Relaxed structures: amorphous Ga29Ge29In29Zn13 oxide

A learned potential made each cell by melting and quenching, and DFT then relaxed it at 0 K.

A cell of the glass, with its volume free (Ga11Ge11In11O60Zn5), relaxed in r2SCAN+rVV10:
98
Lattice="10.8606 0 0 0 10.8606 0 0 0 10.8606" pbc="T T T"
O 5.428 5.426 0.026
Ge 9.008 0.839 0.13
O 2.449 2.276 0.107
O 7.117 7.445 0.235
In 8.997 4.305 0.273
Ga 3.691 5.848 0.332
O 0.121 3.707 0.484
O 1.69 9.722 0.495
O 7.407 0.183 0.763
In 5.701 1.264 0.878
O 3.856 7.7 0.948
In 0.839 5.689 1.164
O 9.839 0.816 1.7
O 2.855 4.902 1.706
O 6.62 2.954 1.781
Zn 6.13 5.085 1.794
O 8.7 8.967 1.751
O 8.137 5.284 1.872
Ga 8.033 7.255 2.027
In 2.61 2.818 2.082
O 0.833 7.536 2.124
Ge 1.364 9.189 2.148
O 4.218 1.534 2.214
Ga 4.707 8.192 2.661
Ge 9.318 10.303 2.687
O 6.298 7.083 2.755
O 5.44 9.929 2.779
O 10.855 4.917 2.902
O 2.933 9.272 2.923
Ga 3.78 0.072 3.299
O 2.013 0.923 3.311
O 0.092 9.768 3.273
Ge 6.581 2.951 3.538
O 5.926 4.574 3.735
O 8.996 7.031 3.688
In 8.986 4.9 3.857
Zn 0.104 7.484 3.986
O 8.411 10.766 4.128
O 8.231 2.946 4.201
O 1.999 3.315 4.17
O 5.755 1.709 4.4
O 4.484 7.553 4.391
Ga 0.992 4.807 4.462
O 1.746 6.422 4.565
In 6.371 10.242 4.62
Ge 1.523 1.711 4.806
In 6.122 6.357 4.869
O 4.265 10.631 5.112
O 10.8 1.126 5.286
O 10.38 4.363 5.471
Ga 3.164 6.953 5.553
Zn 8.721 7.617 5.642
O 10.519 8.183 5.742
In 8.734 1.514 5.761
O 7.969 5.713 5.827
Zn 10.731 10.041 5.786
O 7.089 8.667 5.898
O 2.632 1.47 6.13
O 4.427 5.603 6.062
In 4.875 1.689 6.313
O 6.844 0.59 6.487
O 2.888 8.508 6.45
Ga 3.01 10.37 6.564
Ga 9.25 4.693 6.896
O 9.245 10.568 7.132
O 5.724 3.446 7.249
O 8.628 2.985 7.283
Ga 7.517 9.842 7.34
O 1.274 10.107 7.35
O 1.966 6.284 7.416
Ge 4.866 4.963 7.628
O 4.173 0.31 7.748
Ga 1.744 8.129 7.897
O 10.247 5.556 8.148
O 5.71 6.342 8.319
Ge 1.955 5.058 8.65
O 1.063 3.543 8.671
O 3.601 4.39 8.663
O 8.167 7.352 8.745
In 10.677 10.382 8.749
In 7.17 2.846 8.765
O 0.111 8.206 8.875
O 6.591 9.646 8.888
O 3.084 8.532 9.149
Ga 5.204 10.802 9.15
Ge 9.809 6.899 9.173
O 7.651 4.78 9.577
O 5.764 1.647 9.665
Ge 6.815 6.361 9.71
O 10.79 1.24 9.934
O 9.15 10.199 10.051
Ge 0.954 2.633 10.197
O 2.055 5.937 10.22
O 8.479 2.413 10.395
Zn 7.526 9.277 10.67
O 9.95 6.282 10.832
Ge 3.248 9.068 10.758
O 4.503 10.304 10.804

A cell of the glass, with its volume free (Ga11Ge11In11O60Zn5), relaxed in r2SCAN+rVV10:
98
Lattice="10.8483 0 0 0 10.8483 0 0 0 10.8483" pbc="T T T"
O 6.393 4.687 0.069
O 8.455 9.786 0.079
O 8.711 1.68 0.172
Ge 9.626 0.178 0.418
In 4.525 3.943 0.583
O 0.218 8.825 0.798
Zn 9.381 3.301 1.01
O 2.494 0.194 1.066
Ga 4.258 1.079 1.302
O 2.471 3.981 1.268
O 5.781 0.033 1.446
O 8.536 6.584 1.493
O 1.296 6.417 1.893
O 10.307 0.422 2.037
O 4.137 5.938 2.037
O 4.724 2.597 2.276
Ge 0.589 7.958 2.252
O 10.759 3.535 2.403
Ge 2.52 5.307 2.415
O 6.211 7.781 2.49
Zn 1.703 2.854 2.657
O 8.203 3.343 2.658
Ga 1.178 10.801 2.678
Ge 8.112 7.703 2.764
O 1.883 9.008 2.941
O 8.098 9.508 2.861
Ga 6.386 10.188 3.05
Ge 5.355 6.452 3.222
O 10.088 7.809 3.324
O 2.174 1.286 3.523
In 6.366 2.86 3.52
Ge 9.589 3.63 3.711
O 6.207 5.045 3.769
O 7.103 0.892 3.895
O 2.301 4.522 3.967
In 9.093 0.244 4.077
O 4.924 10.017 4.096
O 0.241 10.624 4.389
O 7.879 7.279 4.457
In 3.261 8.907 4.509
O 9.423 5.069 4.644
O 4.354 6.989 4.631
O 9.715 2.28 4.889
O 4.896 2.691 5.107
Ga 1.398 0.861 5.328
In 9.885 6.993 5.319
Zn 4.808 0.592 5.392
In 7.337 5.557 5.557
In 3.079 3.611 5.74
O 2.948 10.7 5.712
O 7.364 3.406 5.764
O 8.829 10.286 6.074
O 1.497 2.425 6.245
O 0.295 8.343 6.154
O 2.934 8.008 6.348
Ge 4.049 6.607 6.535
Ga 9.104 2.938 6.582
O 5.479 5.409 6.616
Ge 5.888 2.903 6.745
O 6.039 1.1 6.826
O 2.832 5.331 6.923
O 8.498 6.69 6.871
Ge 10.248 9.66 6.884
O 0.656 0.034 7.165
O 9.861 4.398 7.257
Zn 7.588 0.1 7.526
O 4.237 2.927 7.549
In 2.489 9.679 7.547
O 8.873 1.686 7.923
O 7.07 9.06 7.965
O 4.508 10.023 7.956
Zn 1.035 1.92 8.133
O 4.635 7.248 8.155
O 6.699 3.47 8.326
Ga 8.313 7.645 8.41
O 9.77 8.956 8.454
In 4.665 1.187 8.731
Ge 5.489 8.716 8.677
Ga 2.311 4.877 8.77
O 2.516 0.764 8.94
Ga 10.334 4.864 8.946
In 5.691 5.291 8.873
O 0.99 6.124 9.029
O 1.011 3.571 9.065
O 6.707 0.867 9.434
Ga 7.948 2.44 9.404
O 6.936 6.851 9.446
O 1.931 9.1 9.523
O 3.842 4.958 9.717
O 9.412 6.557 9.654
In 0.219 7.85 9.806
O 8.939 4.107 10.136
O 0.157 0.42 10.175
Ge 1.817 10.706 10.294
O 5.445 9.128 10.353
O 4.335 2.002 10.583
Ga 6.724 10.383 10.747
Ga 7.913 5.837 10.771

A cell of the glass, with its volume free (Ga11Ge11In11O60Zn5), relaxed in r2SCAN+rVV10:
98
Lattice="10.7386 0 0 0 10.7386 0 0 0 10.7386" pbc="T T T"
Ge 9.477 5.089 0.128
O 1.636 9.446 0.249
Ga 6.346 2.557 0.43
O 7.14 0.826 0.606
O 8.737 9.156 0.608
O 2.749 4.114 0.68
O 4.338 8.819 0.725
O 10.403 0.835 0.763
O 4.685 1.961 0.851
O 8.436 6.199 1.035
O 2.526 7.026 0.959
In 6.336 6.243 1.126
In 5.285 10.609 1.09
Ga 8.738 0.148 1.248
O 7.043 4.006 1.326
Ge 10.437 2.562 1.41
Ga 2.92 1.938 1.542
O 10.33 4.386 1.63
Ge 2.959 5.535 1.708
O 10.547 7.436 1.814
Ga 2.741 8.961 1.807
O 3.28 0.099 2.213
Ga 8.809 8.038 2.223
O 8.919 2.174 2.315
O 1.167 2.315 2.366
O 4.652 5.376 2.375
O 6.862 7.819 2.437
Ge 7.868 3.507 2.826
O 8.821 10.017 2.927
O 6.046 0.12 3.112
O 1.963 5.277 3.141
O 3.567 2.541 3.301
In 10.655 5.931 3.259
O 1.86 8.394 3.342
Ga 4.804 3.939 3.59
O 8.65 4.795 3.625
O 6.414 3.023 3.728
Ge 7.554 10.533 4.017
In 1.762 3.392 4.081
O 9.277 7.33 4.12
Ga 6.014 8.136 4.076
O 4.347 8.903 4.088
In 4.182 0.397 4.162
O 8.048 1.297 4.756
O 6.105 6.464 4.831
Ge 2.643 8.633 4.883
O 0.206 4.51 5.012
O 7.155 9.227 5.092
O 4.082 4.28 5.23
In 8.038 5.879 5.271
O 2.674 10.349 5.462
Ge 6.817 2.23 5.627
O 5.133 1.601 5.679
Zn 9.816 8.379 5.743
O 3.234 7.201 5.836
O 7.167 3.95 6.014
O 1.798 2.785 6.086
O 1.167 8.247 6.172
O 10.122 10.206 6.222
In 4.775 5.9 6.301
Zn 3.754 2.816 6.502
Ge 0.651 4.06 6.719
O 8.862 6.905 6.814
Zn 1.184 10.297 6.855
O 7.435 1.671 7.244
Ge 2.029 6.95 7.236
Zn 8.834 0.222 7.297
O 0.584 5.811 7.257
O 9.805 3.37 7.422
O 3.138 5.502 7.669
O 6.212 5.593 7.783
In 7.505 3.841 8.068
O 4.738 7.885 8.148
Ga 9.783 6.368 8.328
O 3.969 2.781 8.396
O 1.304 3.528 8.524
O 2.229 10.615 8.541
O 7.737 10.1 8.616
Zn 6.487 0.79 8.82
O 10.502 0.924 8.792
O 1.984 7.712 8.827
Ge 10.565 2.658 8.891
Ge 5.69 6.731 9.015
O 9.885 8.044 9.128
Ga 3.412 1.25 9.18
O 8.554 5.192 9.245
O 6.55 2.701 9.417
In 3.162 4.434 9.431
O 4.791 0.062 9.536
In 3.534 8.999 9.452
Ga 8.24 8.719 9.64
O 0.146 5.709 9.983
O 6.841 7.542 10.042
Ga 0.938 0.216 10.154
O 4.938 5.695 10.263
O 9.772 3.144 10.418
O 2.168 1.593 10.558
In 0.645 7.619 10.652

A cell of the glass, with its volume free (Ga11Ge11In11O60Zn5), relaxed in r2SCAN+rVV10:
98
Lattice="10.8147 0 0 0 10.8147 0 0 0 10.8147" pbc="T T T"
O 10.195 3.448 0.292
O 3.326 6.921 0.349
O 4.715 0.47 0.463
Ge 2.377 5.496 0.706
O 9.583 6.252 0.719
Ga 6.656 0.684 0.938
In 3.553 2.482 1.011
O 1.567 1.619 1.113
Zn 7.693 6.085 1.232
Ge 8.919 2.802 1.301
O 5.807 2.758 1.398
In 1.502 8.666 1.402
O 8.252 1.223 1.604
O 1.186 6.42 1.65
O 2.57 4.207 1.907
O 8.013 4.056 2.225
Ga 4.201 10.527 2.154
O 0.133 10.472 2.303
Ge 10.227 6.539 2.409
O 6.043 10.382 2.4
Ge 0.623 1.3 2.542
O 3.181 9.116 2.558
O 10.128 2.483 2.78
O 3.829 1.4 2.863
Ge 6.511 3.437 2.946
O 8.444 6.622 2.863
O 0.022 8.114 2.889
O 8.416 9.259 3.326
O 5.69 4.858 3.536
Zn 1.828 4.876 3.606
O 10.734 5.362 3.697
Ge 6.79 9.449 3.721
O 5.952 7.892 3.755
Ga 10.112 9.654 3.803
Zn 3.985 7.888 3.887
O 1.397 1.254 4.111
O 6.912 2.175 4.062
Ge 3.048 1.724 4.478
In 7.225 6.223 4.471
O 2.942 6.312 4.508
O 2.899 3.471 4.632
In 9.037 2.419 4.672
O 8.4 4.428 5.004
O 9.305 0.412 5.111
O 6.477 10.293 5.245
In 4.305 4.958 5.263
O 0.377 9.305 5.286
Ge 9.985 5.286 5.376
O 4.081 0.898 5.592
O 3.564 8.73 5.574
Zn 5.824 1.768 5.652
O 10.581 3.524 5.705
O 8.958 6.833 5.698
In 1.803 7.766 6.088
O 6.058 6.194 6.237
O 5.277 3.517 6.34
O 0.595 5.975 6.259
Ga 8.027 10.557 6.462
Ge 0.217 10.371 6.737
O 1.17 1.018 6.752
In 4.874 9.66 6.777
Ga 0.818 2.752 6.982
O 7.19 1.339 7.052
In 7.908 7.154 7.448
O 2.151 3.953 7.549
Ga 6.072 4.668 7.503
O 6.934 9.099 7.459
O 9.483 10.133 7.537
O 1.349 9.323 7.604
O 7.73 5.107 8.11
Ga 1.175 5.5 8.068
O 2.217 6.957 8.11
O 4.575 5.371 8.42
O 4.867 0.217 8.482
O 10.529 2.757 8.504
O 4.047 8.629 8.593
Ga 6.334 1.369 8.67
O 10.316 5.808 8.81
O 5.746 3.093 9.031
Ga 3.481 3.911 9.008
Ga 2.061 8.553 9.104
In 9.155 4.131 9.252
O 8.44 7.812 9.37
Zn 7.403 9.395 9.438
O 2.967 2.244 9.717
In 4.862 6.953 9.802
Ge 4.416 9.963 9.89
O 7.223 0.423 9.988
O 1.82 4.734 9.993
Ga 10.034 7.201 10.015
In 0.987 2.574 10.128
O 0.613 8.306 10.335
O 5.725 8.84 10.492
O 2.741 9.724 10.489
O 7.768 3.28 10.579
Ge 6.062 3.92 10.642
O 4.291 4.233 10.803
O 6.421 5.684 10.76

A cell of the glass, with its volume free (Ga11Ge11In11O60Zn5), relaxed in r2SCAN+rVV10:
98
Lattice="10.5829 0 0 0 10.5829 0 0 0 10.5829" pbc="T T T"
Ge 6.494 2.351 0.147
O 3.275 7.254 0.518
O 10.475 4.081 0.607
O 9.915 9.915 0.603
Ga 7.853 10.138 0.557
O 4.886 2.798 0.726
O 0.454 6.804 0.722
O 1.983 1.86 0.765
O 7.401 3.643 1.118
Ge 7.431 5.495 1.085
O 2.48 4.618 1.261
In 4.854 9.034 1.342
O 5.813 5.92 1.442
Ge 2.091 6.32 1.353
O 6.941 8.739 1.448
Ga 0.165 8.615 1.577
O 10.219 2.002 1.727
Ga 1.2 3.287 1.786
O 1.825 9.133 2.156
O 4.33 0.268 2.288
O 8.007 0.268 2.394
Zn 4.168 3.329 2.4
In 2.183 0.595 2.463
O 8.392 5.464 2.543
O 4.328 7.932 2.943
O 9.577 8.201 2.944
Ge 9.406 1.079 2.987
O 1.68 6.506 3.128
O 2.341 2.742 3.207
Zn 7.425 3.609 3.152
O 5.617 2.335 3.479
In 5.472 6.31 3.452
In 9.998 6.283 3.503
In 7.643 9.043 3.495
O 0.182 0.177 3.631
O 0.188 4.298 3.764
Zn 2.65 8.297 3.789
O 4.164 4.727 3.858
Ge 4.846 0.751 4.002
O 8.669 2.365 3.975
In 2.18 4.684 4.37
O 3.041 0.321 4.458
O 6.734 7.516 4.542
O 5.953 10.081 4.531
O 6.813 4.759 4.615
Ga 9.997 3.12 4.983
In 5.311 3.555 5.319
O 8.654 10.097 5.269
O 3.711 7.56 5.432
O 9.393 6.507 5.528
Ga 0.03 10.29 5.574
O 0.185 1.638 5.723
O 1.22 8.794 5.746
O 4.681 1.65 5.779
Ga 2.802 1.561 5.852
Zn 7.44 6.217 5.937
O 2.395 3.379 6.02
O 1.498 5.962 6.132
In 5.523 8.672 6.054
O 9.946 4.041 6.607
Ge 10.403 5.785 6.742
Ge 2.551 8.005 6.683
Ge 8.073 0.129 6.857
O 8.136 1.889 6.859
O 4.768 4.856 6.852
O 7.001 7.72 7.131
O 1.862 0.854 7.258
O 3.625 9.313 7.343
O 6.425 10.348 7.431
O 7.278 4.904 7.51
O 9.731 10.274 7.491
In 2.761 4.84 7.584
In 0.443 2.364 7.706
Ga 7.999 3.302 7.971
O 2.832 6.935 8.135
Ge 5.67 4.838 8.427
O 10.349 6.32 8.383
Ga 2.557 10.336 8.523
O 1.645 3.602 8.819
Zn 7.49 7.564 8.96
Ga 5.407 10.488 8.993
O 3.864 0.934 9.086
O 6.406 3.142 9.066
O 9.38 3.601 9.129
O 5.799 6.435 9.224
O 1.156 9.345 9.179
O 4.082 4.582 9.278
Ge 10.105 10.033 9.331
O 8.344 9.363 9.416
O 10.5 1.273 9.462
Ga 4.127 7.191 9.486
O 4.783 8.93 9.807
In 3.241 2.778 10.001
Ga 10.073 5.499 10.011
O 8.326 6.157 10.298
O 6.166 0.512 10.575
O 8.197 1.585 10.555
Ge 9.715 2.502 10.576

A cell of the glass, with its volume free (Ga11Ge11In11O60Zn5), relaxed in r2SCAN+rVV10:
98
Lattice="10.8389 0 0 0 10.8389 0 0 0 10.8389" pbc="T T T"
O 3.829 1.805 0.04
In 9.076 4.233 0.025
Ge 5.513 4.981 0.112
Ga 2.319 2.88 0.152
O 2.264 10.157 0.244
O 7.18 4.837 0.415
O 10.544 5.697 0.389
O 4.957 6.611 0.491
Ge 8.179 0.924 0.651
O 10.353 8.845 1.086
O 6.561 1.143 1.186
O 4.508 3.943 1.179
Ga 4.995 2.047 1.578
O 2.072 6.249 1.582
O 3.909 8.668 1.553
O 9.554 0.741 1.767
O 1.68 3.135 1.82
O 9.248 3.786 2.136
In 0.036 6.862 2.172
Ga 4.814 7.249 2.219
In 2.708 10.072 2.391
O 3.92 0.913 2.644
In 10.663 2.379 2.588
In 2.914 4.627 2.603
Ga 10.223 9.976 2.735
O 8.746 6.693 2.861
O 8.308 9.555 2.87
O 0.974 0.33 2.961
O 6.116 8.048 3.193
O 5.392 2.779 3.35
O 4.293 6.023 3.487
O 0.325 8.506 3.459
Ge 7.821 7.977 3.609
Ga 9.112 4.962 3.656
O 0.1 5.366 3.725
O 8.056 1.918 3.867
Ga 7.753 0.106 4.071
Ga 4.701 1.249 4.338
Ge 6.86 3.089 4.267
O 3.066 9.251 4.333
O 7.417 4.7 4.385
O 0.521 2.555 4.525
O 5.986 10.724 4.498
Ga 1.554 1.081 4.612
O 2.976 4.196 4.626
Zn 5.038 9.028 4.604
O 9.511 10.807 4.697
Ge 3.811 5.746 5.22
O 7.786 8.235 5.298
In 1.324 8.298 5.252
O 3.21 1.209 5.394
In 0.973 4.472 5.463
O 5.958 2.344 5.696
O 2.226 6.395 5.739
O 4.719 7.388 5.801
O 9.718 4.383 5.908
O 0.938 10.691 5.939
Ge 10.079 0.216 6.341
O 4.699 4.999 6.617
O 10.72 7.619 6.614
Zn 2.818 10.782 6.805
O 4.708 9.827 6.928
In 8.753 7.987 7.142
Ge 3.886 8.24 7.115
O 2.257 8.823 7.211
O 1.721 3.643 7.268
O 10.027 1.661 7.37
Ge 6.272 2.196 7.408
Ge 8.847 4.438 7.396
O 9.047 10.093 7.358
O 7.992 5.962 7.462
O 7.467 3.367 7.792
In 6.003 6.255 7.844
O 6.878 0.677 8.062
In 3.508 4.089 8.119
O 6.878 8.208 8.113
O 4.683 2.213 8.19
Ga 6.12 9.813 8.221
Zn 0.697 7.797 8.312
Zn 0.388 2.863 8.376
O 2.535 0.541 8.622
O 4.292 7.373 8.57
Zn 8.815 0.843 8.73
O 9.866 4.237 8.828
O 5.211 4.797 9.222
O 9.647 7.852 9.224
Ga 4.214 0.83 9.408
O 10.783 10.278 9.39
O 4.951 10.029 9.676
O 1.824 7.415 9.784
Ge 1.369 0.243 9.933
O 2.36 4.401 9.95
O 0.901 1.941 10.18
O 8.702 2.122 10.314
Ge 9.701 9.159 10.338
In 3.628 8.365 10.384
O 8.285 10.286 10.411
Ga 1.46 5.864 10.687
